Computed properties of Os3O6BrCl5 (Fmm2)

This crystal was built from OsO2Cl2 (I4/mmm; itself a constructed crystal) by replacing 16.7% of the Cl by Br in an ordered pattern.

Method
VASP relaxed the cell in r2SCAN+D3(BJ), with PBE PAW potentials (O, Cl, Br, Os), a 520 eV cutoff, Gaussian smearing of 0.1 eV.

Computing times, on virtual CPUs of a shared Intel Xeon server
Method | k-points | One run
r2SCAN+D3(BJ) (VASP) | 7×7×7 | 3.5 min on 12 CPUs
MS-PBEl (VASP) | 7×7×7 | 6.2 min on 6 CPUs
One run is the wall time to compute the 15-atom cell from scratch, at fixed geometry with those k-points, plus any analysis of its bands, orbitals and charges, which differs between methods.

The formation energy's elemental references include the Br2 molecule. The density of states is a broadened average over interpolated bands, and can be 20% or more from the value at the Fermi level itself. The k-mesh alone can make changes of about 3% in the density of states, so its trend here is hardly resolved. A review of the runs doubts the density of states, as the average over energy may be far from the value at the Fermi level itself, and can even change the other way.

Structure
data_Os3O6BrCl5
_symmetry_space_group_name_H-M 'Fmm2'
_symmetry_Int_Tables_number 42
_cell_length_a 5.24
_cell_length_b 15.721
_cell_length_c 14.045
_cell_angle_alpha 90
_cell_angle_beta 90
_cell_angle_gamma 90
loop_
_atom_site_label
_atom_site_fract_x
_atom_site_fract_y
_atom_site_fract_z
O1 0.2502 0.0834 0.001
O2 0.25 0.25 0.0001
Br1 0 0 0.8241
Cl1 0 0.1661 0.3348
Cl2 0 0.3314 0.1663
Cl3 0 0 0.1672
Os1 0 0 0.0011
Os2 0 0.3333 0.0006

Properties
Formation energy (eV/atom): r2SCAN+D3(BJ) gives −0.777
Volume per atom (Å³): r2SCAN+D3(BJ) gives 19.28
Density of states within 0.4 eV of E_F (states/eV per atom): r2SCAN+D3(BJ) gives 0.65

It has no band gap in r2SCAN+D3(BJ), and the states at the Fermi level are mainly Os d and Cl p. The hybrid HSE06+D3(BJ) in the program VASP has no result, as it failed a test of convergence.